Relaxed structures: Pnma Ir3Si4(100) on Immm V3B4(001)

3 cells of Ir3Si4(100) on 7 of V3B4(001), with [011] along [2-10]; the film is strained by +2.7% and −4.7% in the plane and +0.9% along its normal. The learned potential PET-MAD placed the film on the substrate, for up to three pairs of terminations. DFT then relaxed up to 6 Å on each side of the interface, with the rest of the substrate held and the rest of the film rigid, and the same atoms of each slab alone.

The interface (56 B, 36 Ir, 48 Si and 42 V atoms), relaxed in r2SCAN+rVV10:
182
Lattice="-5.9343 3.0219 0 -2.9671 -9.0656 0 0 0 44.8" pbc="T T F"
V -2.966 -7.556 7.066
V -5.933 -4.535 7.066
V -2.966 -4.535 7.066
V -5.933 -1.513 7.066
V -2.966 -1.513 7.066
V -5.933 1.509 7.066
V -2.966 1.509 7.066
B -7.416 -6.049 7.585
B -4.449 -6.049 7.585
B -7.416 -3.027 7.585
B -4.449 -3.027 7.585
B -1.482 -3.027 7.585
B -4.449 -0.005 7.585
B -1.482 -0.006 7.585
B -5.934 -6.045 8.552
B -2.967 -6.045 8.552
B -5.934 -3.023 8.552
B -2.967 -3.023 8.552
B -5.934 -0.001 8.552
B -2.967 -0.001 8.552
B 0 -0.001 8.552
V -4.451 -7.555 9.452
V -7.418 -4.533 9.452
V -4.451 -4.533 9.452
V -1.484 -4.533 9.452
V -4.451 -1.512 9.452
V -1.484 -1.512 9.452
V -4.451 1.51 9.452
B -5.935 -6.045 10.283
B -2.968 -6.045 10.283
B -5.935 -3.023 10.283
B -2.968 -3.023 10.283
B -5.935 -0.002 10.283
B -2.968 -0.001 10.283
B -0.001 -0.002 10.283
B -7.418 -6.044 11.215
B -4.451 -6.044 11.215
B -7.418 -3.022 11.215
B -4.451 -3.022 11.215
B -1.484 -3.022 11.215
B -4.451 0 11.215
B -1.484 0 11.215
V -2.967 -7.555 11.885
V -5.934 -4.533 11.885
V -2.967 -4.533 11.885
V -5.934 -1.511 11.885
V -2.967 -1.511 11.885
V -5.934 1.511 11.885
V -2.967 1.511 11.885
V -7.418 -6.044 13.524
V -4.451 -6.044 13.524
V -7.418 -3.022 13.524
V -4.451 -3.022 13.524
V -1.484 -3.022 13.524
V -4.451 0 13.524
V -1.484 0 13.524
B -5.934 -7.552 14.192
B -2.963 -7.554 14.198
B -5.934 -4.532 14.202
B -2.969 -4.533 14.201
B -5.935 -1.515 14.199
B -2.968 -1.512 14.192
B -5.935 1.51 14.19
B -4.45 -7.552 15.122
B -7.414 -4.529 15.14
B -4.454 -4.531 15.138
B -7.418 -1.515 15.134
B -4.449 -1.516 15.127
B -1.484 -1.513 15.124
B -4.45 1.514 15.119
V -5.938 -6.035 15.993
V -2.962 -6.048 15.992
V -5.933 -3.023 16.008
V -2.966 -3.025 15.993
V -5.936 0.004 15.974
V -2.962 0.001 15.976
V -5.926 3.017 15.99
B -4.44 -7.577 16.849
B -4.462 1.533 16.842
B -7.415 -4.522 16.891
B -4.459 -4.531 16.879
B -7.42 -1.522 16.866
B -4.438 -1.511 16.856
B -1.486 -1.522 16.862
B -5.925 -7.545 17.732
B -2.974 -7.561 17.765
B -2.968 -4.564 17.758
B -5.93 -4.527 17.813
B -5.929 -1.52 17.754
B -2.963 -1.489 17.772
B -5.94 1.487 17.758
V -4.482 -6.072 18.42
V -1.541 -3.068 18.428
V -1.465 -0.038 18.439
V -4.418 0.061 18.365
V -7.443 -6.034 18.477
V -7.407 -3.024 18.511
V -4.429 -2.994 18.496
Si -5.733 -1.107 19.779
Si -2.847 1.446 19.799
Si -3.143 -4.811 19.863
Si -5.681 -4.47 20.049
Si -2.724 -2.209 20.391
Si -5.772 2.82 20.498
Ir -7.645 -4.221 21.183
Ir -4.496 -6.289 21.297
Ir -1.514 -4.195 21.335
Ir -1.975 -0.16 21.341
Ir -4.62 0.821 21.257
Ir -4.887 -2.45 21.394
Si -6.71 -6.182 22.227
Si -0.837 -2.09 22.247
Si -3.737 -4.269 22.382
Si -3.744 -7.782 23.005
Si -3.802 -0.727 22.967
Si -6.713 -2.765 23.053
Ir -4.887 -5.821 24.143
Ir -7.565 -4.863 24.066
Ir -1.917 -3.823 24.144
Ir -1.645 -0.819 24.111
Ir -4.907 1.233 24.128
Ir -4.566 -2.834 24.152
Si -2.693 -5.924 24.715
Si -5.657 -0.868 24.715
Si -2.715 1.146 24.703
Si -5.763 -4.214 25.723
Si -2.796 -2.2 25.723
Si -5.763 2.837 25.723
Si -4.484 -6.469 26.492
Si -1.517 -4.454 26.492
Si -4.484 0.582 26.492
Ir -8.054 -3.83 26.847
Ir -5.087 -1.816 26.847
Ir -2.12 0.199 26.847
Ir -5.454 -4.832 28.037
Ir -2.487 -2.817 28.037
Ir -5.454 2.219 28.037
Si -6.059 -7.228 28.395
Si -3.092 -5.213 28.395
Si -6.059 -0.177 28.395
Si -7.739 -4.44 29.162
Si -4.771 -2.425 29.162
Si -1.804 -0.41 29.162
Si -4.87 -5.763 30.16
Si -1.903 -3.749 30.16
Si -4.87 1.288 30.16
Ir -2.68 -5.856 30.75
Ir -5.647 -0.82 30.75
Ir -2.68 1.194 30.75
Ir -2.99 -8.847 30.797
Ir -5.957 -3.811 30.797
Ir -2.99 -1.796 30.797
Si -6.774 -5.911 31.84
Si -3.806 -3.897 31.84
Si -0.839 -1.882 31.84
Si -3.806 -7.423 32.557
Si -6.773 -2.387 32.557
Si -3.806 -0.372 32.557
Ir -5.958 -7.327 33.586
Ir -2.991 -5.313 33.586
Ir -5.655 -4.371 33.627
Ir -2.688 -2.357 33.627
Ir -5.958 -0.276 33.586
Ir -5.655 2.68 33.627
Si -7.846 -4.266 34.236
Si -4.879 -2.251 34.236
Si -1.912 -0.237 34.236
Si -4.756 -5.997 35.239
Si -1.789 -3.983 35.239
Si -4.756 1.054 35.239
Si -3.098 -8.744 36
Si -6.065 -3.708 36
Si -3.098 -1.693 36
Ir -2.473 -6.473 36.348
Ir -5.441 -1.437 36.348
Ir -2.473 0.578 36.348
Ir -5.044 -5.244 37.406
Ir -2.077 -3.23 37.406
Ir -5.044 1.807 37.406
Si -7.332 -5.058 37.797
Si -4.365 -3.044 37.797
Si -1.398 -1.029 37.797

The strained slab of Pnma Ir3Si4(100) alone (36 Ir and 48 Si atoms), relaxed in r2SCAN+rVV10:
84
Lattice="-5.9343 3.0219 0 -2.9671 -9.0656 0 0 0 32" pbc="T T F"
Si -2.775 -5.781 6.961
Si -5.765 -0.73 6.993
Si -2.783 1.296 7.002
Si -5.664 -4.386 7.837
Si -2.697 -2.37 7.84
Si -5.654 2.655 7.832
Ir -4.556 -6.349 8.507
Ir -1.615 -4.355 8.507
Ir -7.835 -4.33 8.534
Ir -4.869 -2.303 8.543
Ir -1.886 -0.288 8.539
Ir -4.567 0.682 8.506
Si -6.719 -6.276 9.537
Si -3.764 -4.252 9.545
Si -0.792 -2.251 9.541
Si -3.737 -7.831 10.263
Si -6.706 -2.797 10.26
Si -3.737 -0.782 10.261
Ir -7.529 -4.91 11.349
Ir -1.595 -0.881 11.35
Ir -4.867 -5.868 11.384
Ir -1.9 -3.852 11.383
Ir -4.563 -2.894 11.355
Ir -4.866 1.184 11.383
Si -2.672 -5.962 11.951
Si -5.64 -0.923 11.951
Si -2.672 1.089 11.951
Si -5.745 -4.258 12.965
Si -2.778 -2.243 12.965
Si -5.745 2.793 12.965
Si -4.467 -6.513 13.734
Si -1.5 -4.498 13.734
Si -4.467 0.538 13.734
Ir -8.037 -3.874 14.089
Ir -5.069 -1.859 14.089
Ir -2.102 0.155 14.089
Ir -5.437 -4.876 15.28
Ir -2.47 -2.861 15.28
Ir -5.437 2.175 15.28
Si -6.042 -7.272 15.638
Si -3.075 -5.257 15.638
Si -6.042 -0.221 15.638
Si -7.721 -4.483 16.404
Si -4.754 -2.469 16.404
Si -1.787 -0.454 16.404
Si -4.852 -5.807 17.402
Si -1.885 -3.793 17.402
Si -4.852 1.244 17.402
Ir -2.973 -8.891 18.039
Ir -2.662 -5.9 17.992
Ir -5.94 -3.854 18.039
Ir -2.973 -1.84 18.039
Ir -5.629 -0.864 17.992
Ir -2.662 1.151 17.992
Si -6.756 -5.955 19.082
Si -3.789 -3.94 19.082
Si -0.822 -1.925 19.082
Si -3.788 -7.467 19.799
Si -6.755 -2.43 19.799
Si -3.788 -0.416 19.799
Ir -5.941 -7.371 20.828
Ir -2.973 -5.356 20.828
Ir -5.941 -0.32 20.828
Ir -5.637 -4.415 20.869
Ir -2.67 -2.4 20.869
Ir -5.637 2.636 20.869
Si -7.829 -4.309 21.478
Si -4.862 -2.295 21.478
Si -1.894 -0.28 21.478
Si -4.739 -6.041 22.481
Si -1.772 -4.026 22.481
Si -4.739 1.01 22.481
Si -3.08 -8.787 23.242
Si -6.048 -3.751 23.242
Si -3.08 -1.737 23.242
Ir -2.456 -6.517 23.591
Ir -5.423 -1.48 23.591
Ir -2.456 0.534 23.591
Ir -5.026 -5.288 24.649
Ir -2.059 -3.273 24.649
Ir -5.026 1.763 24.649
Si -7.314 -5.102 25.04
Si -4.347 -3.087 25.04
Si -1.38 -1.073 25.04

The interface (56 B, 36 Ir, 48 Si and 42 V atoms), relaxed in r2SCAN+rVV10:
182
Lattice="-5.9343 3.0219 0 -2.9671 -9.0656 0 0 0 44.8" pbc="T T F"
V -2.966 -7.556 6.902
V -5.933 -4.535 6.902
V -2.966 -4.535 6.902
V -5.933 -1.513 6.902
V -2.966 -1.513 6.902
V -5.933 1.509 6.902
V -2.966 1.509 6.902
B -7.416 -6.049 7.421
B -4.449 -6.049 7.421
B -7.416 -3.027 7.421
B -4.449 -3.027 7.421
B -1.482 -3.027 7.421
B -4.449 -0.005 7.421
B -1.482 -0.006 7.421
B -5.934 -6.045 8.388
B -2.967 -6.045 8.388
B -5.934 -3.023 8.388
B -2.967 -3.023 8.388
B -5.934 -0.001 8.388
B -2.967 -0.001 8.388
B 0 -0.001 8.388
V -4.451 -7.555 9.287
V -7.418 -4.533 9.287
V -4.451 -4.533 9.287
V -1.484 -4.533 9.287
V -4.451 -1.512 9.287
V -1.484 -1.512 9.287
V -4.451 1.51 9.287
B -5.935 -6.045 10.118
B -2.968 -6.045 10.118
B -5.935 -3.023 10.118
B -2.968 -3.023 10.118
B -5.935 -0.002 10.118
B -2.968 -0.001 10.118
B -0.001 -0.002 10.118
B -7.418 -6.044 11.051
B -4.451 -6.044 11.051
B -7.418 -3.022 11.051
B -4.451 -3.022 11.051
B -1.484 -3.022 11.051
B -4.451 0 11.051
B -1.484 0 11.051
V -2.967 -7.555 11.72
V -5.934 -4.533 11.72
V -2.967 -4.533 11.72
V -5.934 -1.511 11.72
V -2.967 -1.511 11.72
V -5.934 1.511 11.72
V -2.967 1.511 11.72
V -7.418 -6.044 13.36
V -4.451 -6.044 13.36
V -7.418 -3.022 13.36
V -4.451 -3.022 13.36
V -1.484 -3.022 13.36
V -4.451 0 13.36
V -1.484 0 13.36
B -5.936 -7.55 14.034
B -2.973 -7.554 14.039
B -5.936 -4.533 14.034
B -2.966 -4.537 14.026
B -5.935 -1.513 14.026
B -2.963 -1.512 14.027
B -5.928 1.513 14.03
B -4.45 -1.515 14.949
B -4.455 -7.545 14.977
B -7.425 -4.537 14.967
B -4.449 -4.534 14.96
B -7.415 -1.511 14.963
B -1.476 -1.512 14.953
B -4.45 1.52 14.976
V -5.939 -6.044 15.833
V -2.973 -6.032 15.84
V -5.939 -3.032 15.819
V -2.958 -3.031 15.805
V -5.926 0 15.828
V -2.963 0.002 15.804
V -0.01 0.005 15.835
B -4.477 -7.528 16.727
B -7.438 -4.56 16.698
B -4.449 -4.514 16.689
B -1.484 -4.536 16.703
B -4.449 -1.545 16.667
B -1.449 -1.516 16.676
B -4.453 1.535 16.729
B -2.945 -1.552 17.49
B -2.997 -7.533 17.625
B -5.952 -4.545 17.594
B -2.954 -4.521 17.636
B -5.92 -1.522 17.589
B -5.951 -7.536 17.656
B -5.928 1.525 17.659
V -7.382 -3.06 18.225
V -4.402 -0.04 18.217
V -4.521 -5.947 18.313
V -4.458 -3.043 18.277
V -1.46 -3.002 18.273
V -1.495 -0.02 18.252
V -7.485 -6.014 18.37
Si -3.033 -1.458 19.502
Si -3.149 -7.336 19.746
Si -6.11 -1.587 19.764
Ir -5.719 -7.326 20.037
Ir -2.708 -4.736 20.076
Ir -5.49 0.675 20.296
Ir -5.11 -3.341 21.129
Ir -8.03 -5.794 21.239
Si -7.466 -3.341 21.509
Ir -2.215 -1.997 21.503
Si -1.578 0.386 21.591
Si -4.54 -1.085 21.685
Si -5.764 -6.361 22.237
Si -2.913 -4.239 22.385
Si -5.86 0.938 22.561
Si -2.7 -7.872 23.3
Si -5.714 -2.825 23.328
Si -2.733 -0.871 23.482
Ir -4.879 -7.829 23.988
Ir -1.978 -5.772 23.994
Ir -4.705 -4.885 23.951
Ir -1.688 -2.844 24.148
Ir -4.926 -0.718 24.063
Ir -4.556 2.28 24.064
Si -6.801 -4.677 25.064
Si -3.861 -2.772 25.084
Si -0.801 -0.71 25.087
Si -3.805 -6.25 25.819
Si -6.773 -1.213 25.819
Si -3.805 0.801 25.819
Ir -7.902 -6.31 26.91
Ir -4.934 -4.296 26.91
Ir -7.586 -3.314 26.863
Ir -1.967 -2.281 26.91
Ir -4.619 -1.3 26.863
Ir -1.652 0.715 26.863
Si -5.712 -6.401 27.499
Si -2.745 -4.386 27.499
Si -5.712 0.65 27.499
Si -2.836 -7.723 28.495
Si -5.803 -2.686 28.495
Si -2.836 -0.672 28.495
Si -4.525 -4.941 29.265
Si -1.558 -2.926 29.265
Si -4.525 2.11 29.265
Ir -5.127 -7.339 29.619
Ir -2.16 -5.324 29.619
Ir -5.127 -0.288 29.619
Ir -8.462 -5.318 30.81
Ir -5.495 -3.304 30.81
Ir -2.528 -1.289 30.81
Si -6.1 -5.7 31.168
Si -3.133 -3.685 31.168
Si -6.1 1.351 31.168
Si -4.812 -7.948 31.934
Si -7.779 -2.911 31.934
Si -4.812 -0.897 31.934
Si -7.878 -6.255 32.946
Si -4.911 -4.24 32.946
Si -1.944 -2.226 32.946
Ir -3.03 -7.301 33.525
Ir -5.687 -6.347 33.518
Ir -2.72 -4.332 33.518
Ir -5.997 -2.265 33.525
Ir -3.03 -0.251 33.525
Ir -5.687 0.704 33.518
Si -6.814 -4.381 34.623
Si -3.847 -2.367 34.623
Si -0.88 -0.352 34.623
Si -3.824 -5.955 35.364
Si -6.791 -0.918 35.364
Si -3.824 1.096 35.364
Ir -2.7 -7.923 36.351
Ir -5.987 -5.87 36.377
Ir -3.02 -3.855 36.377
Ir -5.667 -2.886 36.351
Ir -2.7 -0.872 36.351
Ir -5.987 1.181 36.377
Si -4.878 -7.836 37.041
Si -1.911 -5.821 37.041
Si -4.878 -0.785 37.041
Si -7.783 -6.438 37.935
Si -4.816 -4.423 37.935
Si -1.849 -2.409 37.935

The strained slab of Pnma Ir3Si4(100) alone (36 Ir and 48 Si atoms), relaxed in r2SCAN+rVV10:
84
Lattice="-5.9343 3.0219 0 -2.9671 -9.0656 0 0 0 32" pbc="T T F"
Si -6.076 -2.501 6.888
Si -3.316 -7.104 7.048
Si -3.302 -0.34 6.996
Ir -5.61 -7.178 7.385
Ir -2.355 -4.968 7.398
Ir -5.615 -0.256 7.39
Ir -8.136 -5.812 8.41
Ir -2.164 -1.935 8.419
Ir -5.162 -4.046 8.491
Si -7.475 -3.589 8.808
Si -4.508 -1.732 8.787
Si -1.561 0.361 8.76
Si -5.815 0.616 9.526
Si -5.852 -6.415 9.56
Si -2.859 -4.37 9.564
Si -2.733 -8.136 10.536
Si -2.716 -1.101 10.516
Si -5.689 -3.126 10.561
Ir -4.924 -8.054 11.152
Ir -4.62 -5.088 11.228
Ir -1.641 -3.059 11.225
Ir -7.88 -3.004 11.167
Ir -4.906 -1.015 11.152
Ir -4.637 1.961 11.197
Si -6.78 -4.992 12.231
Si -3.796 -2.972 12.234
Si -0.846 -0.948 12.225
Si -3.796 -6.508 12.969
Si -6.763 -1.471 12.969
Si -3.796 0.543 12.969
Ir -7.577 -3.572 14.012
Ir -4.61 -1.558 14.012
Ir -1.642 0.457 14.012
Ir -4.925 -4.554 14.059
Ir -1.958 -2.539 14.059
Ir -4.925 2.497 14.059
Si -5.703 -6.659 14.649
Si -2.736 -4.644 14.649
Si -5.703 0.392 14.649
Si -2.827 -7.981 15.645
Si -5.794 -2.944 15.645
Si -2.827 -0.93 15.645
Si -4.516 -5.199 16.414
Si -1.548 -3.184 16.414
Si -4.516 1.852 16.414
Ir -5.118 -7.597 16.769
Ir -2.151 -5.582 16.769
Ir -5.118 -0.546 16.769
Ir -8.453 -5.576 17.959
Ir -5.486 -3.562 17.959
Ir -2.518 -1.547 17.959
Si -6.091 -5.958 18.318
Si -3.124 -3.943 18.318
Si -6.091 1.093 18.318
Si -7.77 -3.169 19.084
Si -4.803 -1.155 19.084
Si -1.835 0.86 19.084
Si -7.869 -6.513 20.095
Si -4.902 -4.498 20.095
Si -1.935 -2.484 20.095
Ir -3.02 -7.559 20.674
Ir -5.678 -6.605 20.667
Ir -2.71 -4.59 20.667
Ir -5.988 -2.523 20.674
Ir -3.02 -0.509 20.674
Ir -5.678 0.446 20.667
Si -6.805 -4.639 21.773
Si -3.838 -2.625 21.773
Si -0.87 -0.61 21.773
Si -3.815 -6.213 22.514
Si -6.782 -1.176 22.514
Si -3.815 0.838 22.514
Ir -2.691 -8.181 23.501
Ir -5.978 -6.128 23.526
Ir -3.011 -4.113 23.526
Ir -5.658 -3.144 23.501
Ir -2.691 -1.129 23.501
Ir -5.978 0.924 23.526
Si -4.869 -8.094 24.19
Si -7.836 -3.058 24.19
Si -4.869 -1.043 24.19
Si -4.807 -4.681 25.084
Si -1.84 -2.667 25.084
Si -4.807 2.37 25.084

The interface (56 B, 36 Ir, 48 Si and 42 V atoms), relaxed in r2SCAN+rVV10:
182
Lattice="-5.9343 3.0219 0 -2.9671 -9.0656 0 0 0 44.8" pbc="T T F"
V -2.966 -7.556 6.9
V -5.933 -4.535 6.9
V -2.966 -4.535 6.9
V -5.933 -1.513 6.9
V -2.966 -1.513 6.9
V -5.933 1.509 6.9
V -2.966 1.509 6.9
B -7.416 -6.049 7.419
B -4.449 -6.049 7.419
B -7.416 -3.027 7.419
B -4.449 -3.027 7.419
B -1.482 -3.027 7.419
B -4.449 -0.005 7.419
B -1.482 -0.006 7.419
B -5.934 -6.045 8.386
B -2.967 -6.045 8.386
B -5.934 -3.023 8.386
B -2.967 -3.023 8.386
B -5.934 -0.001 8.386
B -2.967 -0.001 8.386
B 0 -0.001 8.386
V -4.451 -7.555 9.285
V -7.418 -4.533 9.285
V -4.451 -4.533 9.285
V -1.484 -4.533 9.285
V -4.451 -1.512 9.285
V -1.484 -1.512 9.285
V -4.451 1.51 9.285
B -5.935 -6.045 10.117
B -2.968 -6.045 10.117
B -5.935 -3.023 10.117
B -2.968 -3.023 10.117
B -5.935 -0.002 10.117
B -2.968 -0.001 10.117
B -0.001 -0.002 10.117
B -7.418 -6.044 11.049
B -4.451 -6.044 11.049
B -7.418 -3.022 11.049
B -4.451 -3.022 11.049
B -1.484 -3.022 11.049
B -4.451 0 11.049
B -1.484 0 11.049
V -2.967 -7.555 11.719
V -5.934 -4.533 11.719
V -2.967 -4.533 11.719
V -5.934 -1.511 11.719
V -2.967 -1.511 11.719
V -5.934 1.511 11.719
V -2.967 1.511 11.719
V -7.418 -6.044 13.358
V -4.451 -6.044 13.358
V -7.418 -3.022 13.358
V -4.451 -3.022 13.358
V -1.484 -3.022 13.358
V -4.451 0 13.358
V -1.484 0 13.358
B -2.967 -7.556 14.035
B -5.943 -4.534 14.03
B -2.97 -4.535 14.024
B -5.936 -1.511 14.023
B -2.968 -1.509 14.023
B -5.933 1.514 14.028
B -2.972 1.514 14.03
B -4.456 -7.553 14.963
B -7.423 -4.532 14.983
B -4.459 -4.537 14.952
B -1.487 -4.538 14.953
B -4.453 -1.506 14.953
B -1.486 -1.508 14.957
B -4.455 1.514 14.971
V -5.956 -6.038 15.831
V -2.969 -6.046 15.819
V -5.944 -3.021 15.816
V -2.969 -3.023 15.799
V -5.934 0.003 15.81
V -2.978 0.005 15.811
V -0.001 -0.003 15.834
B -4.474 -7.561 16.692
B -7.428 -4.521 16.747
B -4.461 -4.528 16.671
B -1.486 -4.54 16.687
B -4.451 -1.485 16.688
B -1.483 -1.535 16.685
B -4.463 1.503 16.722
B -2.988 -7.552 17.596
B -5.95 -4.517 17.622
B -2.971 -4.535 17.569
B -5.93 -1.518 17.557
B -2.967 -1.518 17.584
B -5.944 1.509 17.616
B -2.985 1.517 17.61
V -4.471 -6.017 18.226
V -1.473 -3.065 18.247
V -4.424 -2.999 18.185
V -1.536 -0.045 18.24
V -7.422 -6.058 18.363
V -7.407 -2.942 18.411
V -4.468 -0.024 18.379
Si -3.278 -7.67 19.635
Si -5.574 -4.399 19.732
Si -2.796 -1.7 19.759
Ir -4.906 -2.079 20.693
Ir -1.503 -3.919 20.792
Ir -4.505 0.891 20.787
Ir -7.486 -3.885 20.935
Ir -4.383 -6.056 20.998
Ir -1.827 0.115 20.996
Si -6.692 -6.074 21.288
Si -0.72 -1.819 21.262
Si -3.673 -3.901 21.391
Si -3.671 -0.64 22.409
Si -3.482 -7.639 22.536
Si -6.54 -2.445 22.511
Si -4.876 -5.363 23.246
Si -1.906 -3.26 23.163
Si -4.867 1.639 23.163
Ir -7.218 -5.086 23.616
Ir -4.271 -2.916 23.59
Ir -1.258 -0.96 23.605
Ir -3.865 -6.999 24.832
Ir -6.856 -1.894 24.787
Ir -3.911 0.046 24.774
Si -6.251 -6.656 25.132
Si -3.289 -4.581 25.117
Si -6.265 0.463 25.135
Si -7.538 -4.365 25.906
Si -4.571 -2.351 25.906
Si -1.604 -0.336 25.906
Si -4.474 -6.062 26.904
Si -1.507 -4.047 26.904
Si -4.474 0.989 26.904
Ir -3.385 -8.013 27.541
Ir -6.664 -5.97 27.494
Ir -3.697 -3.956 27.494
Ir -6.352 -2.977 27.541
Ir -0.73 -1.941 27.494
Ir -3.385 -0.962 27.541
Si -2.569 -5.912 28.584
Si -5.536 -0.875 28.584
Si -2.569 1.139 28.584
Si -5.538 -4.401 29.304
Si -2.571 -2.386 29.304
Si -5.538 2.651 29.304
Ir -6.351 -6.502 30.348
Ir -3.384 -4.487 30.348
Ir -6.351 0.549 30.348
Ir -3.7 -7.483 30.394
Ir -6.667 -2.447 30.394
Ir -3.7 -0.432 30.394
Si -7.444 -4.552 30.984
Si -4.477 -2.537 30.984
Si -1.51 -0.522 30.984
Si -4.568 -5.873 31.98
Si -1.601 -3.859 31.98
Si -4.568 1.177 31.98
Si -3.29 -8.128 32.749
Si -6.257 -3.092 32.749
Si -3.29 -1.077 32.749
Ir -6.85 -5.478 33.104
Ir -3.883 -3.463 33.104
Ir -0.916 -1.448 33.104
Ir -4.253 -6.542 34.277
Ir -7.22 -1.506 34.277
Ir -4.253 0.509 34.277
Si -7.824 -3.85 34.691
Si -4.857 -1.835 34.691
Si -1.89 0.18 34.691
Si -6.551 -6.13 35.403
Si -3.584 -4.116 35.403
Si -6.551 0.921 35.403
Si -3.643 -7.412 36.509
Si -6.61 -2.376 36.509
Si -3.643 -0.362 36.509
Ir -4.81 -5.45 36.945
Ir -1.843 -3.435 36.945
Ir -4.81 1.601 36.945
Ir -7.377 -4.458 36.976
Ir -4.41 -2.443 36.976
Ir -1.443 -0.428 36.976
Si -5.649 -7.524 37.956
Si -2.682 -5.51 37.956
Si -5.649 -0.473 37.956

The strained slab of Pnma Ir3Si4(100) alone (36 Ir and 48 Si atoms), relaxed in r2SCAN+rVV10:
84
Lattice="-5.9343 3.0219 0 -2.9671 -9.0656 0 0 0 32" pbc="T T F"
Si -3.404 -7.82 6.846
Si -5.579 -4.177 7.061
Si -2.829 -1.92 7.248
Ir -4.509 -6.034 8.076
Ir -7.649 -3.914 8.104
Ir -4.97 -2.092 8.139
Ir -2.007 0.185 8.129
Ir -1.376 -3.786 8.232
Ir -4.603 0.793 8.273
Si -6.811 -6.067 8.374
Si -0.765 -1.608 8.502
Si -3.62 -3.969 8.574
Si -3.587 -7.609 9.669
Si -6.656 -2.583 9.778
Si -3.673 -0.74 9.762
Si -4.96 -5.373 10.374
Si -1.966 -3.229 10.449
Si -4.938 1.693 10.412
Ir -7.289 -5.017 10.789
Ir -4.339 -2.982 10.815
Ir -1.358 -0.875 10.826
Ir -3.964 -6.958 11.981
Ir -6.949 -1.919 12.008
Ir -3.977 0.089 12.004
Si -6.328 -6.604 12.335
Si -3.379 -4.587 12.335
Si -6.333 0.478 12.345
Si -7.624 -4.341 13.116
Si -4.657 -2.326 13.116
Si -1.69 -0.312 13.116
Si -4.56 -6.038 14.113
Si -1.593 -4.023 14.113
Si -4.56 1.013 14.113
Ir -3.47 -7.989 14.75
Ir -6.75 -5.946 14.704
Ir -3.783 -3.931 14.704
Ir -6.437 -2.953 14.75
Ir -0.815 -1.917 14.704
Ir -3.47 -0.938 14.75
Si -2.654 -5.888 15.794
Si -5.622 -0.851 15.794
Si -2.654 1.163 15.794
Si -5.623 -4.376 16.513
Si -2.656 -2.362 16.513
Si -5.623 2.675 16.513
Ir -3.785 -7.459 17.604
Ir -6.437 -6.477 17.557
Ir -3.47 -4.463 17.557
Ir -6.753 -2.422 17.604
Ir -3.785 -0.408 17.604
Ir -6.437 0.574 17.557
Si -7.53 -4.527 18.193
Si -4.563 -2.513 18.193
Si -1.596 -0.498 18.193
Si -4.654 -5.849 19.189
Si -1.687 -3.835 19.189
Si -4.654 1.202 19.189
Si -3.376 -8.104 19.959
Si -6.343 -3.067 19.959
Si -3.376 -1.053 19.959
Ir -6.936 -5.453 20.314
Ir -3.969 -3.439 20.314
Ir -1.002 -1.424 20.314
Ir -4.338 -6.518 21.487
Ir -7.306 -1.481 21.487
Ir -4.338 0.533 21.487
Si -7.91 -3.825 21.9
Si -4.943 -1.811 21.9
Si -1.976 0.204 21.9
Si -6.637 -6.106 22.613
Si -3.67 -4.091 22.613
Si -0.703 -2.077 22.613
Si -3.729 -7.388 23.718
Si -6.696 -2.352 23.718
Si -3.729 -0.337 23.718
Ir -4.896 -5.425 24.154
Ir -7.463 -4.433 24.185
Ir -1.929 -3.411 24.154
Ir -4.496 -2.419 24.185
Ir -1.529 -0.404 24.185
Ir -4.896 1.626 24.154
Si -5.735 -7.5 25.166
Si -2.768 -5.486 25.166
Si -5.735 -0.449 25.166
